Relaxed structures: Cmcm CaTi2O4(001) on I4/mmm MoSi2(001)

2 cells of CaTi2O4(001) on 3 of MoSi2(001), with [100] along [100]; the film is strained by +4.2% and −1.1% in the plane and −0.6% along its normal. The learned potential PET-MAD placed the film on the substrate, for up to three pairs of terminations. DFT then relaxed up to 6 Å on each side of the interface, with the rest of the substrate held and the rest of the film rigid, and the same atoms of each slab alone.

The interface (6 Ca, 9 Mo, 24 O, 18 Si and 12 Ti atoms), relaxed in r2SCAN+rVV10:
69
Lattice="3.1979 0 0 0 9.5937 0 0 0 38.4" pbc="T T F"
Si 1.601 1.596 6.503
Si 1.601 4.794 6.503
Si 1.601 7.992 6.503
Mo 0 3.196 7.743
Mo 0 6.394 7.743
Mo 0 9.592 7.743
Si 1.599 1.598 8.999
Si 1.599 4.795 8.999
Si 1.599 7.993 8.999
Si 0 0 10.303
Si 0 3.198 10.303
Si 0 6.396 10.303
Mo 1.599 1.599 11.574
Mo 1.599 4.797 11.574
Mo 1.599 7.995 11.574
Si 0 0.002 12.878
Si 0 3.205 12.857
Si 0 6.397 12.88
Si 1.599 1.604 14.168
Si 1.599 4.8 14.197
Si 1.599 8.013 14.191
Mo 0 0.058 15.478
Mo 0 3.198 15.463
Mo 0 6.384 15.463
Si 1.599 8.04 16.633
Si 1.599 4.701 16.747
Si 1.6 1.719 16.751
O 1.6 2.108 18.431
Ti 0.001 3.613 18.735
O 0.002 7.054 18.815
Ti 1.601 8.31 19.152
O 1.601 4.691 19.833
O 0.002 9.488 19.863
Ti 1.601 1.191 20.23
Ti 0.002 5.952 20.273
O 0.002 2.526 20.523
O 1.601 7.26 20.813
Ca 1.601 3.62 22.019
O 1.6 0.651 22.13
Ca 0.001 8.488 22.121
O 0.002 5.335 22.188
O 0 2.578 23.536
O 1.599 7.375 23.536
Ti 1.597 1.195 23.98
Ti 3.196 5.991 23.98
O 1.601 4.795 24.596
O 0.002 9.591 24.596
Ti 0.005 3.606 25.22
Ti 1.604 8.403 25.22
O 1.602 2.218 25.663
O 0.003 7.015 25.663
Ca 0.003 1.134 27.09
O 0.004 4.206 27.092
Ca 1.602 5.931 27.09
O 1.603 9.003 27.092
O 1.604 2.239 28.507
O 0.005 7.036 28.507
Ti 0.008 3.593 28.925
Ti 1.607 8.39 28.925
O 1.604 4.785 29.546
O 0.005 9.582 29.546
Ti 1.604 1.167 30.208
Ti 0.005 5.963 30.208
O 0.003 2.556 30.668
O 1.602 7.353 30.668
O 1.603 0.476 31.925
Ca 1.604 3.763 31.869
O 0.004 5.273 31.925
Ca 0.005 8.56 31.869

The strained slab of Cmcm CaTi2O4(001) alone (6 Ca, 24 O and 12 Ti atoms), relaxed in r2SCAN+rVV10:
42
Lattice="3.1979 0 0 0 9.5937 0 0 0 26.88" pbc="T T F"
O 1.605 2.4 6.791
O 0.006 7.197 6.791
Ti 0.006 3.526 7.343
Ti 1.605 8.323 7.343
O 1.605 4.779 7.91
O 0.006 9.575 7.91
Ti 1.605 1.185 8.367
Ti 0.006 5.982 8.367
O 0.006 2.582 8.931
O 1.605 7.378 8.931
O 1.605 0.639 10.288
Ca 1.605 3.725 10.304
O 0.006 5.436 10.288
Ca 0.006 8.522 10.304
O 0.006 2.626 11.697
O 1.605 7.423 11.697
Ti 1.603 1.242 12.142
Ti 0.004 6.039 12.142
O 0.008 0.046 12.758
O 1.607 4.843 12.758
Ti 0.011 3.654 13.381
Ti 1.61 8.451 13.381
O 1.608 2.266 13.824
O 0.009 7.062 13.824
Ca 0.009 1.182 15.252
O 0.009 4.254 15.253
Ca 1.607 5.979 15.252
O 1.608 9.051 15.253
O 1.609 2.287 16.669
O 0.01 7.084 16.669
Ti 0.014 3.641 17.086
Ti 1.613 8.438 17.086
O 0.011 0.036 17.708
O 1.609 4.833 17.708
Ti 1.609 1.214 18.37
Ti 0.011 6.011 18.37
O 0.008 2.604 18.83
O 1.607 7.401 18.83
Ca 1.61 3.811 20.03
Ca 0.011 8.608 20.03
O 1.608 0.524 20.087
O 0.009 5.321 20.087

The interface (6 Ca, 9 Mo, 24 O, 18 Si and 12 Ti atoms), relaxed in r2SCAN+rVV10:
69
Lattice="3.1979 0 0 0 9.5937 0 0 0 40.32" pbc="T T F"
Si 1.601 1.596 7.045
Si 1.601 4.794 7.045
Si 1.601 7.992 7.045
Mo 0 3.196 8.284
Mo 0 6.394 8.284
Mo 0 9.592 8.284
Si 1.599 1.598 9.54
Si 1.599 4.795 9.54
Si 1.599 7.993 9.54
Si 0 0 10.844
Si 0 3.198 10.844
Si 0 6.396 10.844
Mo 1.599 1.599 12.115
Mo 1.599 4.797 12.115
Mo 1.599 7.995 12.115
Si 0 0.005 13.412
Si 0 3.197 13.414
Si 0 6.401 13.407
Si 1.599 1.604 14.731
Si 1.599 4.794 14.708
Si 1.599 8.01 14.722
Mo 0 0.004 16.001
Mo 0 3.204 15.987
Mo 0 6.413 15.97
Si 1.599 1.593 17.232
Si 1.599 4.843 17.164
Si 1.6 7.983 17.243
Ca 0.002 8.433 19.833
Ca 1.602 3.505 19.858
O 1.602 0.386 20.202
O 0.003 5.063 20.195
O 0.003 2.458 21.387
O 1.602 7.262 21.351
Ti 1.602 1.071 21.829
Ti 0.003 5.867 21.766
O 1.602 4.744 22.569
O 0.003 9.534 22.579
Ti 0.003 3.497 23.073
Ti 1.602 8.271 23.067
O 1.602 2.186 23.535
O 0.003 6.966 23.512
Ca 0.002 1.037 24.919
O 0.003 4.108 24.921
Ca 1.601 5.833 24.919
O 1.602 8.905 24.921
O 1.602 2.121 26.35
O 0.003 6.918 26.35
Ti 0.006 3.506 26.793
Ti 1.605 8.302 26.793
O 1.601 4.698 27.415
O 0.002 9.495 27.415
Ti 1.599 1.095 28.032
Ti 3.198 5.891 28.032
O 0 2.482 28.476
O 1.599 7.279 28.476
O 1.597 0.496 29.891
Ca 1.599 3.584 29.868
O 3.196 5.293 29.891
Ca 0 8.381 29.868
O 0 2.429 31.235
O 1.599 7.226 31.235
Ti 1.597 1.048 31.799
Ti 3.196 5.845 31.799
O 1.599 4.627 32.293
O 0 9.423 32.293
Ti 0.002 3.36 32.82
Ti 1.601 8.156 32.82
O 1.6 2.242 33.38
O 0.001 7.039 33.38

The strained slab of Cmcm CaTi2O4(001) alone (6 Ca, 24 O and 12 Ti atoms), relaxed in r2SCAN+rVV10:
42
Lattice="3.1979 0 0 0 9.5937 0 0 0 26.88" pbc="T T F"
O 1.601 0.403 6.796
Ca 1.601 3.676 6.836
O 0.002 5.2 6.796
Ca 0.002 8.472 6.836
O 0.002 2.482 8.052
O 1.601 7.279 8.052
Ti 1.601 1.083 8.512
Ti 0.002 5.88 8.512
O 1.601 4.716 9.18
O 0.002 9.513 9.18
Ti 0.002 3.53 9.783
Ti 1.601 8.327 9.783
O 1.6 2.18 10.2
O 0.001 6.976 10.2
Ca 0.001 1.07 11.625
O 0.002 4.142 11.627
Ca 1.6 5.867 11.625
O 1.601 8.938 11.627
O 1.601 2.155 13.056
O 0.002 6.951 13.056
Ti 0.005 3.539 13.499
Ti 1.604 8.336 13.499
O 1.599 4.732 14.121
O 0 9.529 14.121
Ti 1.597 1.128 14.738
Ti 3.196 5.925 14.738
O 3.196 2.515 15.182
O 1.598 7.312 15.182
O 1.595 0.53 16.597
Ca 1.597 3.618 16.574
O 3.194 5.326 16.597
Ca 3.196 8.414 16.574
O 3.196 2.462 17.941
O 1.597 7.259 17.941
Ti 1.596 1.082 18.506
Ti 3.195 5.879 18.506
O 1.597 4.66 18.999
O 3.196 9.457 18.999
Ti 0.001 3.393 19.526
Ti 1.6 8.19 19.526
O 1.599 2.275 20.087
O 0 7.072 20.087
